Relaxed structures: In0.125Ga0.875As/In0.125Al0.875As0.6875P0.3125 on In0.125Ga0.875As(001)

Each layer is strained to the substrate's lattice, and an alloy is one quasirandom cell.

Bulk In0.125Al0.875As0.6875P0.3125, strained in its (001) plane (14 Al, 11 As, 2 In and 5 P atoms), relaxed in r2SCAN+rVV10:
32
Lattice="8.0681 0 0 0 8.0681 0 0 0 11.1929" pbc="T T T"
Al 4.016 0.021 0.72
Al 4.022 4.012 0.712
Al 0.019 4.059 0.662
In 0.023 8.045 0.675
As 2.003 4.022 2.123
As 6.07 4.034 2.098
As 2.101 0.013 2.211
As 5.973 0.005 2.187
Al 2.027 6.04 3.541
Al 6.042 6.035 3.544
Al 1.979 2.028 3.562
Al 6.089 2.037 3.567
P 0.017 2.012 4.915
As 4.016 2.023 4.927
As 0.006 6.06 4.94
As 4.028 6.051 4.959
Al 0.016 0.058 6.312
Al 0.059 3.981 6.275
Al 3.972 4.026 6.318
Al 4.015 0.016 6.355
P 6.061 0.093 7.606
As 6.052 3.936 7.583
P 2.013 4.032 7.673
P 2.003 8.067 7.691
Al 2.029 2.024 8.998
Al 6.036 1.986 9.029
Al 1.988 6.037 9.023
In 6.076 6.073 9.057
As 0.005 2.106 10.373
As 4.026 2.009 10.457
P 0.109 5.957 10.452
As 3.927 6.056 10.541

A superlattice of the two layers (21 Al, 42 As, 20 Ga, 7 In and 6 P atoms), relaxed in r2SCAN:
96
Lattice="8.0681 0 0 0 8.0681 0 0 0 33.9121" pbc="T T T"
In 0.021 0.028 0.685
Ga 0.016 4.025 0.699
Ga 4.016 8.054 0.737
Ga 4.022 4.049 0.781
As 6.073 4.122 2.101
As 2.095 0.011 2.245
As 2 4.029 2.182
As 5.972 7.978 2.159
Ga 2.029 2.032 3.631
In 6.043 2.032 3.62
Ga 2.019 6.041 3.609
Ga 6.05 6.038 3.607
As 4.035 6.037 5.021
As 0.001 6.052 5.021
As 0.09 2.015 5.105
As 3.946 2.025 5.12
Ga 0.017 4.05 6.46
Ga 4.021 4.053 6.456
Ga 4.02 8.045 6.458
Ga 0.016 8.05 6.462
As 6.039 4.035 7.835
As 2.032 4.049 7.859
As 2.017 8.052 7.875
As 6.053 8.065 7.851
Ga 6.039 2.026 9.249
Ga 6.038 6.04 9.25
Ga 2.031 2.026 9.251
Ga 2.029 6.041 9.254
As 0.002 2.098 10.623
As 0.011 5.969 10.603
As 4.034 2.002 10.684
As 4.021 6.061 10.664
Ga 0.023 4.048 12.089
Ga 4.023 4.044 12.052
In 0.022 8.054 12.127
Ga 4.018 8.05 12.108
As 6.034 4.114 13.425
As 2.049 4.032 13.513
As 5.95 7.972 13.567
As 2.121 0.001 13.65
Ga 2.069 2.057 14.991
In 6.012 2.055 14.99
Ga 2.065 6.009 14.986
Ga 6.001 5.997 14.972
As 8.062 5.94 16.306
As 0.1 2.118 16.41
As 4.039 6.018 16.468
As 3.945 2.035 16.551
In 0.007 8.034 17.837
Al 4.02 4.042 17.927
Al 0.017 4.057 17.861
Al 4.024 8.05 17.878
As 6.072 4.029 19.291
As 1.997 4.057 19.314
As 5.967 0.005 19.358
As 2.099 8.048 19.359
Al 1.981 2.019 20.696
Al 6.083 2.03 20.74
Al 6.043 6.038 20.715
Al 2.021 6.05 20.735
P 0.024 2.008 22.06
As 4.005 2.02 22.081
As 4.032 6.053 22.126
As 8.066 6.063 22.111
Al 0.059 3.976 23.422
Al 4.013 0.019 23.506
Al 0.015 0.063 23.46
Al 3.969 4.023 23.471
P 6.062 0.097 24.742
As 6.053 3.935 24.727
P 1.998 0 24.829
P 2.009 4.033 24.818
Al 2.023 2.021 26.128
Al 6.039 1.981 26.161
Al 1.981 6.044 26.157
In 6.078 6.079 26.193
As 0.004 2.101 27.502
As 4.024 1.998 27.566
P 0.11 5.968 27.591
As 3.923 6.074 27.662
Al 4.01 0.032 29.046
Al 4.022 4.008 28.979
Al 0.02 4.057 28.969
In 0.03 8.054 29.015
As 2.027 4.005 30.391
As 6.047 4.034 30.365
As 5.967 0.015 30.512
As 2.108 0.037 30.559
Al 2.05 6.008 31.799
Al 6.014 6.015 31.821
Al 1.996 2.073 31.902
Al 6.072 2.069 31.86
As 0.013 5.957 33.121
P 8.06 2.131 33.176
As 4.043 2.044 33.282
As 4.013 6.026 33.25
